Relaxed structures from a DFT study of an O vacancy near the interface of SiO2 on Si0.75Ge0.25(110) strained to Si

They can include metastable forms and reference structures, such as a clean host or a free molecule. Learned potentials proposed many of the starting structures, and made any amorphous part.

A periodic cell (Ge24H6O72Si128, charge +1, net moment 1 μB), relaxed in r2SCAN:
230
Lattice="10.8886 0 0 0 11.5491 0 -0.1192 0.8476 31.2664" pbc="T T T"
Si 1.431 4.036 0.241
Si 1.499 0.324 0.611
Si 7.917 2.147 0.635
Si 2.815 5.971 0.572
Si 7.958 6.073 0.62
Si 1.457 7.878 0.614
Si 2.891 2.219 0.716
Si 2.719 9.866 0.678
Si 6.622 0.197 0.832
Si 6.674 4.129 0.823
Si 6.705 8.034 0.823
Si 8.079 9.928 0.783
Si 0.018 4.093 2.292
Si 9.489 2.187 2.432
Si 9.498 6.005 2.43
Si 0.004 0.286 2.49
Ge 0.017 7.931 2.542
Si 3.987 6.019 2.635
Si 9.54 9.908 2.599
Si 4.027 2.185 2.744
Si 3.976 9.894 2.668
Si 5.329 0.239 2.754
Ge 5.393 4.114 2.79
Ge 5.369 7.965 2.759
Si 8.158 2.18 4.439
Si 1.272 4.145 4.378
Si 1.234 0.259 4.521
Si 8.205 6.021 4.463
Si 6.773 0.281 4.584
Ge 2.609 2.186 4.61
Si 6.847 4.12 4.638
Si 2.662 6.022 4.551
Si 1.293 7.928 4.582
Si 6.808 7.922 4.635
Ge 2.643 9.881 4.617
Ge 8.172 9.881 4.57
Ge -0.015 4.129 6.42
Si 9.494 6.075 6.438
Si 5.458 0.242 6.536
Si 10.848 0.223 6.488
Ge 9.461 2.16 6.454
Si 5.469 4.128 6.537
Si 4.069 6.027 6.468
Si 5.434 7.947 6.546
Si -0.025 7.961 6.527
Si 4.079 9.886 6.543
Ge 4.068 2.199 6.562
Si 9.5 9.875 6.553
Si 1.33 4.098 8.432
Ge 2.72 6.032 8.447
Ge 8.134 6.04 8.404
Ge 1.339 0.257 8.454
Si 6.788 0.257 8.47
Si 2.705 2.203 8.51
Si 8.133 2.173 8.451
Si 6.773 4.092 8.476
Si 1.334 7.987 8.461
Si 6.748 7.992 8.505
Si 2.742 9.857 8.487
Si 8.148 9.879 8.481
Si 9.492 2.179 10.38
Si -0.002 4.07 10.381
Ge 5.426 4.108 10.45
Si 4.076 6.076 10.412
Ge 9.546 6.053 10.388
Si 0.025 8.003 10.424
Si 9.513 9.891 10.405
Si -0.026 11.803 10.43
Ge 5.416 11.8 10.437
Si 4.013 2.194 10.452
Si 5.439 7.969 10.467
Si 4.037 9.856 10.46
Si 8.147 2.181 12.317
Si 1.326 4.095 12.334
Ge 2.691 6.051 12.345
Si 2.692 2.174 12.391
Si 6.789 4.089 12.411
Ge 8.149 6.04 12.382
Si 1.316 8.013 12.404
Si 6.751 7.985 12.43
Si 2.721 9.887 12.419
Ge 8.173 9.887 12.386
Si 1.35 11.798 12.355
Si 6.782 11.83 12.401
Si 4.067 2.167 14.307
Ge 9.531 2.214 14.253
Si 0.027 4.143 14.293
Si 5.44 4.064 14.339
Ge 4.11 6.061 14.332
Si 9.541 6.059 14.312
Si 5.435 11.817 14.333
Si -0.01 7.972 14.359
Si 5.443 8.023 14.399
Si 4.045 9.914 14.396
Si 9.497 9.861 14.38
Ge 0.032 11.773 14.352
Si 1.473 4.096 16.159
Ge 8.096 6.048 16.207
Si 2.8 2.163 16.274
Ge 8.219 2.19 16.277
Si 6.752 4.089 16.281
Si 2.749 6.03 16.273
Si 8.096 9.903 16.272
Si 1.371 11.845 16.342
Si 6.771 11.825 16.27
Ge 1.324 7.972 16.375
Si 6.706 8.016 16.4
Si 2.736 9.92 16.392
Si 0.21 4.194 18.085
Si 9.537 5.94 18.069
Si 4.135 2.177 18.233
Si 9.685 2.326 18.189
Si 4.054 5.992 18.221
Si 9.428 9.969 18.186
Si 5.488 11.799 18.247
Si 5.464 4.108 18.266
Si 10.683 7.974 18.265
Si -0.016 11.81 18.27
Si 5.312 7.946 18.392
Si 4.028 9.979 18.407
H 3.2 2.162 19.398
O 8.638 2.749 19.389
O 8.616 5.503 19.369
O 1.068 4.341 19.5
O 6.409 4.109 19.625
O 3.108 6.005 19.565
O 8.551 10.106 19.579
O 0.878 11.587 19.631
O 6.48 11.749 19.563
O 6.128 7.679 19.818
O 3.149 10.284 19.778
Si 7.992 4.125 19.962
Si 1.928 5.348 20.447
Si 7.465 10.87 20.5
Si 0.295 7.934 20.551
Si 1.792 10.661 20.603
O 1.019 6.553 21.023
O 1.099 9.263 21.016
H 9.855 7.975 21.189
O 6.671 9.725 21.324
Si 6.139 8.195 21.352
O 8.339 4.119 21.513
O 8.154 11.886 21.553
O 2.538 4.533 21.685
O 4.655 8.21 22.018
O 1.979 11.488 21.964
O 7.025 7.222 22.317
O 3.122 2.126 22.602
O 4.995 3.99 22.577
Si 3.398 3.712 22.753
Si 7.759 0.845 23.043
O 6.674 2.032 22.991
Si 8.771 4.612 22.972
O 9.232 6.174 23.016
Si 2.112 1.003 23.175
O 9.998 3.737 23.521
Si 8.149 7.285 23.504
Si 6.13 3.421 23.599
Si 4.461 8.34 23.625
O 0.74 1.709 23.669
O 8.444 8.883 23.679
O 7.399 4.404 23.831
O 7.045 11.179 23.803
O 9.065 1.297 23.863
O 3.221 9.292 23.978
O 4.116 6.874 24.244
Si 10.258 2.311 24.251
O 2.994 4.09 24.285
O 5.841 8.928 24.259
Si 7.248 9.722 24.427
O 2.72 11.792 24.473
O 0.803 10.103 24.823
H 0.365 9.258 24.943
O 5.388 3.238 25.038
Si 2.403 10.281 24.969
O 7.908 6.854 25.07
Si 3.962 3.804 25.565
Si 3.671 6.682 25.795
O 10.234 2.57 25.865
O 2.064 6.848 25.995
O 7.603 9.937 25.991
O 10.368 7.134 26.205
O 4.135 5.227 26.329
Si 8.875 6.48 26.317
O 9.137 4.888 26.393
H 6.693 0.738 26.47
O 3.288 2.706 26.522
O 2.878 10.026 26.501
O 4.419 7.864 26.592
Si 9.565 3.47 27.04
Si 6.777 10.925 26.993
Si 0.861 7.035 27.052
O 5.312 10.316 27.194
Si 4.09 9.294 27.277
O 8.168 7.053 27.649
O 8.219 2.806 27.664
O 1.372 1.378 27.808
Si 2.67 2.323 27.948
O 1.062 8.402 27.875
O 0.883 5.895 28.194
O 10.54 3.674 28.342
O 7.479 10.929 28.452
O 9.867 12.083 28.552
O 2.243 3.689 28.724
O 9.698 9.482 28.674
O 3.748 1.494 28.834
O 3.86 8.904 28.838
O 7.378 4.956 28.929
Si 7.485 3.358 28.995
Si 0.873 4.513 29.032
Si 7.44 6.555 28.989
Si 0.369 9.246 29.042
Si 0.538 12.183 28.967
O 5.972 2.813 29.066
O 5.941 7.163 29.076
Si 8.94 10.856 29.079
O 1.118 10.679 29.153
Si 4.769 7.995 29.825
Si 4.824 2.051 29.897
O 8.333 2.932 30.326
O 8.335 6.973 30.293
O 0.647 1.384 30.403
O 0.452 8.544 30.498
O 3.784 6.964 30.601
O 8.877 10.919 30.692
O 5.521 0.877 30.764
H 3.558 10.744 30.818
O 4.034 3.039 30.91
O 5.497 9.002 30.858
H 5.581 5.02 30.974

A periodic cell (Ge24H6O72Si128), relaxed in r2SCAN:
230
Lattice="10.8886 0 0 0 11.5491 0 -0.1192 0.8476 31.2664" pbc="T T T"
Si 1.439 4.035 0.249
Si 1.506 0.32 0.62
Si 7.923 2.143 0.648
Si 2.82 5.972 0.582
Si 7.964 6.067 0.624
Si 1.464 7.876 0.619
Si 2.896 2.217 0.724
Si 2.727 9.864 0.688
Si 6.632 0.19 0.839
Si 6.681 4.122 0.832
Si 6.715 8.027 0.828
Si 8.087 9.922 0.791
Si 0.022 4.092 2.302
Si 9.496 2.182 2.441
Si 9.504 6.001 2.433
Si 0.009 0.285 2.497
Ge 0.022 7.93 2.545
Si 3.993 6.013 2.642
Si 9.548 9.904 2.605
Si 4.036 2.179 2.749
Si 3.987 9.889 2.676
Si 5.336 0.238 2.758
Ge 5.395 4.114 2.797
Ge 5.374 7.964 2.76
Si 1.28 4.139 4.388
Si 1.243 0.254 4.529
Si 8.163 2.181 4.45
Si 8.21 6.021 4.469
Si 6.782 0.277 4.589
Ge 2.614 2.187 4.613
Si 6.856 4.115 4.641
Si 2.665 6.022 4.558
Si 1.302 7.923 4.586
Si 6.817 7.917 4.636
Ge 2.646 9.883 4.619
Ge 8.175 9.882 4.575
Ge -0.012 4.133 6.427
Si 9.503 6.07 6.442
Si 5.462 0.244 6.539
Si 10.852 0.227 6.492
Ge 9.47 2.155 6.461
Si 5.474 4.129 6.54
Si 4.079 6.022 6.471
Si 5.438 7.949 6.545
Si -0.022 7.963 6.529
Si 4.089 9.88 6.543
Ge 4.077 2.194 6.565
Si 9.509 9.871 6.556
Si 1.34 4.091 8.435
Ge 2.724 6.034 8.448
Ge 8.136 6.044 8.407
Ge 1.351 0.251 8.454
Si 6.798 0.252 8.472
Si 2.709 2.206 8.511
Si 8.135 2.176 8.454
Si 6.782 4.087 8.479
Si 1.345 7.981 8.458
Si 6.756 7.987 8.503
Si 2.749 9.858 8.486
Si 8.152 9.882 8.481
Si 9.502 2.174 10.38
Si 0.003 4.072 10.381
Ge 5.43 4.111 10.45
Ge 9.556 6.048 10.385
Si 4.086 6.071 10.411
Si 0.031 8.006 10.419
Si 9.524 9.886 10.4
Si -0.021 11.805 10.426
Ge 5.42 11.803 10.435
Si 4.022 2.189 10.45
Si 5.443 7.971 10.464
Si 4.049 9.849 10.457
Si 8.153 2.181 12.315
Si 1.334 4.089 12.333
Ge 2.694 6.052 12.342
Si 2.697 2.176 12.388
Si 6.8 4.083 12.407
Ge 8.156 6.041 12.379
Si 1.325 8.009 12.398
Si 6.762 7.98 12.424
Si 2.727 9.888 12.413
Ge 8.18 9.887 12.38
Si 1.361 11.793 12.35
Si 6.793 11.823 12.396
Ge 9.542 2.207 14.25
Si 4.078 2.163 14.301
Si 0.034 4.141 14.291
Si 5.449 4.064 14.333
Ge 4.121 6.056 14.324
Si 9.552 6.053 14.307
Ge 0.041 11.771 14.346
Si 5.443 11.817 14.327
Si -0.004 7.972 14.354
Si 5.45 8.023 14.391
Si 4.055 9.91 14.389
Si 9.507 9.856 14.373
Si 1.486 4.091 16.156
Ge 8.107 6.046 16.205
Si 2.81 2.16 16.268
Ge 8.226 2.185 16.273
Si 6.765 4.084 16.275
Si 2.761 6.026 16.268
Si 8.103 9.901 16.265
Si 1.383 11.84 16.337
Si 6.776 11.819 16.269
Ge 1.339 7.966 16.364
Si 6.716 8.011 16.39
Si 2.747 9.917 16.39
Si 0.222 4.19 18.079
Si 9.549 5.934 18.064
Si 4.146 2.174 18.228
Si 9.696 2.321 18.181
Si 4.069 5.986 18.213
Si 9.439 9.966 18.174
Si 5.493 11.793 18.248
Si 5.478 4.104 18.257
Si 10.696 7.972 18.252
Si -0.006 11.807 18.262
Si 5.327 7.94 18.383
Si 4.034 9.969 18.409
H 3.214 2.167 19.397
O 8.656 2.742 19.393
O 8.636 5.498 19.373
O 1.077 4.335 19.501
O 6.423 4.104 19.62
O 3.128 5.994 19.564
O 8.568 10.104 19.575
O 0.88 11.579 19.635
O 6.486 11.742 19.569
O 6.154 7.67 19.806
O 3.143 10.257 19.786
Si 8.005 4.12 19.956
Si 1.943 5.342 20.439
Si 0.3 7.922 20.534
Si 7.479 10.862 20.493
Si 1.788 10.648 20.601
O 1.039 6.552 21.018
O 1.077 9.261 21.041
H 9.86 7.946 21.177
Si 6.17 8.18 21.339
O 6.693 9.714 21.322
O 8.343 4.111 21.512
O 8.168 11.873 21.554
O 2.549 4.53 21.685
O 4.689 8.184 22.012
O 1.963 11.467 21.977
O 7.062 7.212 22.305
O 3.12 2.117 22.589
O 5.006 3.97 22.575
Si 3.407 3.702 22.748
Si 7.77 0.826 23.044
O 6.688 2.015 22.998
Si 8.779 4.597 22.97
O 9.255 6.154 23.023
Si 2.121 0.994 23.177
O 10.003 3.711 23.514
Si 8.176 7.273 23.502
Si 6.141 3.405 23.6
Si 4.496 8.321 23.617
O 0.747 1.685 23.685
O 8.479 8.873 23.672
O 7.407 4.39 23.83
O 7.059 11.156 23.8
O 9.079 1.268 23.867
O 3.275 9.305 23.953
H 0.451 9.619 24.108
O 4.123 6.865 24.239
Si 10.262 2.296 24.259
O 3.006 4.073 24.282
O 5.88 8.894 24.256
Si 7.277 9.702 24.427
O 2.738 11.779 24.466
O 0.861 9.917 24.922
O 5.396 3.222 25.037
Si 2.442 10.26 24.963
O 7.916 6.847 25.063
Si 3.972 3.793 25.566
Si 3.673 6.672 25.791
O 10.234 2.56 25.87
O 2.071 6.822 25.988
O 7.632 9.923 25.988
O 10.365 7.097 26.214
O 4.153 5.218 26.319
Si 8.873 6.464 26.32
O 9.111 4.866 26.383
H 6.714 0.719 26.464
O 3.295 2.699 26.523
O 2.907 10.042 26.498
O 4.418 7.859 26.583
Si 9.565 3.463 27.047
Si 0.866 7.04 27.04
Si 6.802 10.908 26.992
O 5.34 10.292 27.186
Si 4.105 9.288 27.279
O 8.157 7.039 27.645
O 8.228 2.787 27.677
O 1.376 1.38 27.809
O 1.083 8.401 27.865
Si 2.675 2.323 27.954
O 0.898 5.903 28.194
O 10.547 3.686 28.337
O 7.497 10.917 28.451
O 9.878 12.075 28.557
O 2.249 3.694 28.716
O 9.715 9.473 28.672
O 3.753 1.491 28.835
O 3.874 8.9 28.836
O 7.382 4.942 28.923
Si 7.491 3.346 29.005
Si 0.882 4.524 29.035
Si 7.44 6.542 28.992
Si 0.388 9.24 29.036
Si 0.549 12.178 28.972
O 5.976 2.802 29.067
O 5.939 7.15 29.075
O 1.134 10.676 29.142
Si 8.956 10.844 29.086
Si 4.777 7.99 29.832
Si 4.829 2.046 29.905
O 8.338 2.924 30.334
O 8.337 6.96 30.291
O 0.659 1.378 30.406
O 0.471 8.543 30.491
O 3.789 6.965 30.605
O 8.887 10.905 30.695
O 5.528 0.872 30.768
H 3.56 10.738 30.822
O 4.035 3.037 30.909
O 5.514 9 30.853
H 5.593 5.015 30.976

A periodic cell (Ge24H6O72Si128, charge +2), relaxed in r2SCAN:
230
Lattice="10.8886 0 0 0 11.5491 0 -0.1192 0.8476 31.2664" pbc="T T T"
Si 1.417 4.04 0.227
Si 1.495 0.328 0.601
Si 7.913 2.145 0.635
Si 2.808 5.964 0.572
Si 7.952 6.074 0.615
Si 1.452 7.881 0.604
Si 2.885 2.226 0.71
Si 2.716 9.867 0.671
Si 6.609 0.2 0.835
Si 6.668 4.131 0.821
Si 6.696 8.039 0.817
Si 8.075 9.932 0.777
Si 0.016 4.093 2.282
Si 9.483 2.192 2.43
Si 9.49 6.01 2.428
Si 0.002 0.285 2.484
Ge 0.013 7.932 2.535
Si 3.98 6.025 2.634
Si 9.531 9.914 2.596
Si 4.017 2.193 2.741
Si 3.965 9.899 2.665
Si 5.321 0.239 2.759
Ge 5.391 4.113 2.789
Ge 5.366 7.965 2.759
Si 8.154 2.18 4.435
Si 1.262 4.153 4.37
Si 1.226 0.265 4.517
Si 8.202 6.022 4.459
Si 6.765 0.287 4.587
Ge 2.604 2.185 4.611
Si 6.839 4.128 4.641
Si 2.659 6.023 4.55
Si 1.283 7.934 4.578
Si 6.799 7.93 4.638
Ge 2.64 9.878 4.619
Ge 8.169 9.882 4.569
Ge -0.017 4.127 6.416
Si 9.487 6.082 6.436
Si 5.453 0.243 6.539
Si 10.845 0.221 6.488
Ge 9.454 2.168 6.451
Si 5.463 4.129 6.539
Si 4.059 6.035 6.471
Si 10.86 7.96 6.528
Si 4.07 9.893 6.547
Ge 4.059 2.206 6.563
Si 5.429 7.948 6.55
Si 9.492 9.881 6.554
Si 1.321 4.105 8.433
Ge 2.715 6.034 8.45
Ge 8.132 6.04 8.405
Ge 1.329 0.266 8.456
Si 6.781 0.264 8.474
Si 2.7 2.204 8.514
Si 8.131 2.173 8.452
Si 6.766 4.099 8.478
Si 1.324 7.994 8.466
Si 6.741 7.999 8.509
Si 2.736 9.858 8.492
Si 8.145 9.88 8.485
Si 9.485 2.185 10.384
Si -0.006 4.07 10.384
Si 4.069 6.082 10.417
Ge 9.537 6.059 10.393
Si 0.02 8.004 10.431
Si 9.504 9.898 10.412
Si -0.03 11.804 10.437
Ge 5.413 11.8 10.443
Si 4.005 2.201 10.457
Ge 5.424 4.108 10.454
Si 5.435 7.97 10.472
Si 4.027 9.864 10.468
Si 8.143 2.183 12.322
Si 1.319 4.1 12.339
Si 2.689 2.175 12.399
Si 6.781 4.096 12.419
Ge 8.144 6.042 12.386
Ge 2.688 6.051 12.351
Si 1.309 8.018 12.412
Si 6.744 7.992 12.437
Si 2.716 9.889 12.43
Ge 8.168 9.889 12.393
Si 1.343 11.806 12.363
Si 6.773 11.838 12.41
Si 4.06 2.173 14.317
Ge 9.521 2.22 14.261
Si 0.022 4.144 14.299
Si 5.437 4.064 14.348
Ge 4.104 6.066 14.339
Si 9.534 6.065 14.318
Si 5.429 11.818 14.344
Si -0.013 7.973 14.367
Si 5.44 8.024 14.406
Si 4.038 9.919 14.407
Si 9.49 9.868 14.389
Ge 0.029 11.775 14.363
Si 1.467 4.102 16.166
Ge 8.091 6.05 16.212
Si 2.796 2.166 16.286
Ge 8.214 2.189 16.286
Si 6.745 4.094 16.292
Si 2.746 6.031 16.279
Si 8.091 9.905 16.279
Si 6.761 11.829 16.282
Ge 1.32 7.978 16.383
Si 6.7 8.02 16.407
Si 2.733 9.923 16.404
Si 1.367 11.851 16.352
Si 0.207 4.198 18.095
Si 9.532 5.946 18.075
Si 4.128 2.181 18.247
Si 9.679 2.331 18.199
Si 4.049 5.997 18.23
Si 9.424 9.973 18.194
Si 5.46 4.111 18.281
Si 10.682 7.977 18.27
Si -0.02 11.813 18.281
Si 5.48 11.8 18.265
Si 5.312 7.947 18.402
Si 4.019 9.978 18.427
H 3.188 2.164 19.407
O 8.625 2.754 19.389
O 8.607 5.508 19.366
O 1.066 4.346 19.505
O 6.403 4.117 19.636
O 3.1 6.012 19.567
O 8.549 10.106 19.582
O 0.872 11.587 19.64
O 6.483 11.755 19.568
O 6.14 7.682 19.815
O 3.127 10.264 19.792
Si 7.988 4.132 19.972
Si 1.927 5.35 20.457
Si 7.466 10.872 20.508
Si 0.283 7.93 20.561
Si 1.776 10.658 20.619
O 1.017 6.556 21.029
O 1.062 9.27 21.046
H 9.835 7.957 21.182
O 6.667 9.728 21.323
Si 6.149 8.192 21.353
O 8.354 4.128 21.515
O 8.163 11.884 21.556
O 2.543 4.534 21.687
O 4.665 8.196 22.013
O 1.956 11.48 21.984
O 7.046 7.224 22.309
O 3.122 2.124 22.592
O 5 3.985 22.575
Si 3.404 3.709 22.754
Si 7.765 0.844 23.049
O 6.687 2.036 22.989
Si 8.778 4.617 22.98
O 9.244 6.177 23.026
Si 2.119 1.008 23.187
O 10.002 3.733 23.523
Si 8.159 7.289 23.508
Si 6.137 3.421 23.6
Si 4.472 8.335 23.621
O 0.745 1.705 23.685
O 8.457 8.889 23.677
O 7.402 4.408 23.829
O 7.05 11.177 23.803
O 9.078 1.286 23.864
O 3.241 9.307 23.957
H 0.406 9.65 24.141
O 4.117 6.875 24.242
Si 10.26 2.311 24.258
O 3 4.081 24.286
O 5.854 8.92 24.252
Si 7.255 9.722 24.431
O 2.728 11.786 24.474
O 0.836 9.938 24.948
O 5.395 3.235 25.037
Si 2.42 10.269 24.97
O 7.897 6.859 25.067
Si 3.97 3.804 25.566
Si 3.667 6.68 25.793
O 10.229 2.569 25.87
O 2.063 6.832 25.987
O 7.601 9.939 25.995
O 10.352 7.103 26.21
O 4.145 5.227 26.326
Si 8.86 6.473 26.315
O 9.093 4.875 26.385
H 6.673 0.735 26.472
O 3.297 2.707 26.527
O 2.89 10.049 26.505
O 4.409 7.867 26.591
Si 9.551 3.471 27.037
Si 0.854 7.05 27.029
Si 6.772 10.923 26.998
O 5.318 10.3 27.223
Si 4.085 9.293 27.283
O 8.15 7.047 27.646
O 8.216 2.795 27.674
O 1.37 1.382 27.804
Si 2.667 2.326 27.945
O 1.063 8.409 27.863
O 0.891 5.915 28.192
O 10.531 3.691 28.335
O 7.478 10.94 28.456
O 9.868 12.085 28.55
O 2.236 3.692 28.723
O 9.693 9.482 28.686
O 3.737 1.496 28.843
O 3.843 8.896 28.842
O 7.379 4.951 28.95
Si 7.484 3.353 28.999
Si 0.87 4.528 29.008
Si 7.431 6.551 28.987
Si 0.369 9.245 29.03
Si 0.538 12.182 28.96
O 5.97 2.809 29.077
O 5.929 7.153 29.083
Si 8.94 10.86 29.077
O 1.117 10.68 29.158
Si 4.757 7.988 29.822
Si 4.817 2.053 29.899
O 8.331 2.926 30.334
O 8.324 6.982 30.293
O 0.645 1.386 30.399
O 0.459 8.54 30.489
O 3.779 6.957 30.609
O 8.874 10.935 30.694
O 5.505 0.877 30.775
H 3.562 10.749 30.817
O 4.033 3.047 30.915
O 5.484 8.996 30.86
H 5.569 5.015 30.976

A periodic cell (Ge24H6O72Si128, charge -1, net moment 1 μB), relaxed in r2SCAN:
230
Lattice="10.8886 0 0 0 11.5491 0 -0.1192 0.8476 31.2664" pbc="T T T"
Si 1.404 4.03 0.251
Si 1.473 0.318 0.622
Si 7.891 2.144 0.643
Si 2.789 5.969 0.58
Si 7.933 6.062 0.625
Si 1.432 7.875 0.621
Si 2.865 2.214 0.723
Si 2.695 9.863 0.688
Si 6.601 0.19 0.832
Si 6.645 4.121 0.83
Si 6.684 8.023 0.831
Si 8.054 9.919 0.794
Si 10.877 4.082 2.297
Si 9.461 2.177 2.432
Si 9.474 5.994 2.43
Si 10.864 0.282 2.492
Ge 10.878 7.925 2.542
Si 3.956 6.01 2.642
Si 9.514 9.9 2.603
Si 4.002 2.175 2.746
Si 3.954 9.886 2.673
Si 5.306 0.236 2.752
Ge 5.36 4.11 2.796
Ge 5.339 7.959 2.759
Si 8.136 2.176 4.445
Si 1.243 4.141 4.389
Si 1.208 0.252 4.522
Si 8.179 6.017 4.47
Si 6.754 0.275 4.585
Ge 2.577 2.186 4.609
Si 6.827 4.11 4.638
Si 2.631 6.018 4.562
Si 1.267 7.915 4.583
Si 6.784 7.91 4.634
Ge 2.611 9.878 4.616
Ge 8.143 9.877 4.576
Ge 10.852 4.138 6.434
Si 9.469 6.068 6.439
Si 5.434 0.241 6.536
Si 10.822 0.225 6.488
Ge 9.444 2.159 6.462
Si 5.448 4.129 6.537
Si 4.052 6.021 6.463
Si 5.41 7.946 6.545
Si 10.837 7.958 6.524
Si 4.061 9.88 6.539
Ge 4.048 2.196 6.559
Si 9.482 9.869 6.555
Ge 1.324 0.255 8.449
Si 1.31 4.089 8.433
Ge 2.696 6.033 8.442
Ge 8.106 6.046 8.406
Si 6.772 0.255 8.467
Si 2.683 2.209 8.51
Si 8.109 2.181 8.457
Si 6.754 4.09 8.473
Si 1.318 7.986 8.45
Si 6.73 7.995 8.5
Si 2.721 9.862 8.481
Si 8.127 9.885 8.482
Si 3.999 2.195 10.443
Si 9.481 2.18 10.374
Si -0.016 4.073 10.381
Ge 5.404 4.117 10.445
Si 4.062 6.08 10.409
Ge 9.539 6.054 10.384
Si 0.011 8.013 10.416
Si 4.025 9.855 10.446
Si 9.506 9.894 10.394
Si -0.04 11.815 10.424
Ge 5.397 11.809 10.431
Si 5.418 7.978 10.46
Si 8.133 2.19 12.31
Si 1.313 4.104 12.332
Ge 2.674 6.065 12.342
Si 1.343 11.804 12.342
Si 2.676 2.187 12.382
Si 6.78 4.095 12.399
Ge 8.136 6.052 12.378
Si 1.301 8.019 12.39
Si 6.738 7.988 12.417
Si 2.707 9.895 12.404
Ge 8.159 9.895 12.375
Si 6.773 11.836 12.39
Ge 9.528 2.222 14.245
Si 4.061 2.179 14.297
Si 5.433 4.079 14.326
Si 0.018 4.158 14.29
Ge 4.104 6.072 14.319
Si 9.536 6.067 14.301
Si -0.022 7.986 14.344
Ge 0.025 11.782 14.341
Si 5.423 11.83 14.322
Si 5.43 8.04 14.386
Si 4.034 9.927 14.381
Si 9.489 9.871 14.366
Si 1.468 4.107 16.151
Ge 8.091 6.063 16.202
Si 2.792 2.176 16.264
Ge 8.211 2.202 16.267
Si 6.75 4.101 16.263
Si 2.742 6.042 16.265
Si 8.088 9.917 16.261
Si 6.763 11.835 16.259
Si 1.365 11.857 16.331
Ge 1.319 7.984 16.359
Si 6.699 8.029 16.388
Si 2.728 9.934 16.381
Si 0.204 4.204 18.07
Si 9.531 5.948 18.059
Si 4.132 2.19 18.218
Si 9.681 2.336 18.171
Si 5.463 4.119 18.241
Si 4.049 6 18.207
Si 9.422 9.979 18.17
Si 5.478 11.808 18.233
Si 10.678 7.984 18.251
Si -0.022 11.822 18.253
Si 5.303 7.958 18.373
Si 4.017 9.989 18.392
H 3.21 2.182 19.396
O 8.645 2.754 19.392
O 8.627 5.51 19.379
O 1.054 4.352 19.499
O 6.408 4.119 19.608
O 3.123 5.995 19.573
O 8.547 10.116 19.574
O 0.864 11.601 19.63
O 6.46 11.751 19.566
O 6.113 7.686 19.812
O 3.143 10.294 19.777
Si 7.988 4.131 19.946
Si 1.922 5.357 20.433
Si 0.289 7.943 20.529
Si 7.455 10.872 20.485
Si 1.78 10.668 20.586
O 1.026 6.57 21.016
O 1.085 9.274 21.012
H 9.859 7.975 21.192
Si 6.127 8.201 21.339
O 6.671 9.727 21.326
O 8.307 4.117 21.51
O 8.137 11.886 21.552
O 2.513 4.54 21.688
O 4.646 8.22 22.017
O 1.962 11.491 21.96
O 7.005 7.224 22.316
O 3.099 2.131 22.607
O 4.973 3.99 22.576
Si 3.374 3.717 22.748
Si 7.738 0.842 23.037
O 6.648 2.026 22.993
Si 8.746 4.608 22.963
O 9.211 6.168 23.015
Si 2.089 1.002 23.168
O 9.975 3.733 23.515
Si 8.131 7.282 23.499
Si 6.108 3.417 23.596
Si 4.448 8.341 23.621
O 0.716 1.705 23.67
O 8.429 8.879 23.679
O 7.378 4.397 23.831
O 7.028 11.176 23.801
O 9.04 1.298 23.864
O 3.209 9.293 23.98
O 4.095 6.874 24.237
Si 10.234 2.311 24.251
O 2.973 4.095 24.283
O 5.826 8.925 24.265
Si 7.233 9.719 24.425
O 2.698 11.792 24.468
O 0.79 10.095 24.824
O 5.364 3.236 25.034
H 0.354 9.254 24.974
Si 2.389 10.282 24.969
O 7.887 6.85 25.065
Si 3.937 3.801 25.563
Si 3.644 6.679 25.788
O 10.21 2.572 25.863
O 2.037 6.837 25.986
O 7.595 9.935 25.986
O 10.343 7.133 26.2
O 4.115 5.226 26.322
Si 8.85 6.477 26.318
O 9.117 4.886 26.389
H 6.675 0.73 26.468
O 3.262 2.703 26.514
O 2.866 10.034 26.5
O 4.388 7.863 26.583
Si 9.543 3.469 27.047
Si 6.765 10.917 26.994
Si 0.836 7.029 27.052
O 5.303 10.301 27.184
Si 4.072 9.291 27.28
O 8.139 7.05 27.645
O 8.195 2.802 27.661
O 1.345 1.381 27.801
Si 2.644 2.323 27.946
O 1.044 8.401 27.859
O 0.852 5.891 28.189
O 10.518 3.675 28.342
O 7.465 10.922 28.448
O 9.847 12.078 28.554
O 2.219 3.696 28.705
O 9.684 9.479 28.661
O 3.725 1.49 28.821
O 3.841 8.901 28.834
O 7.344 4.95 28.898
O 5.94 2.806 29.049
Si 7.454 3.353 28.994
Si 7.408 6.548 28.988
Si 0.355 9.243 29.037
Si 0.519 12.181 28.968
Si 0.85 4.514 29.05
O 5.907 7.157 29.059
O 1.104 10.677 29.128
Si 8.924 10.847 29.087
Si 4.746 7.99 29.831
Si 4.798 2.046 29.896
O 8.299 2.932 30.32
O 8.303 6.96 30.286
O 0.633 1.379 30.398
O 0.441 8.542 30.485
O 3.756 6.963 30.596
O 8.856 10.899 30.693
O 5.501 0.873 30.753
O 5.487 8.998 30.847
H 3.521 10.738 30.814
O 3.998 3.034 30.895
H 5.565 5.015 30.967
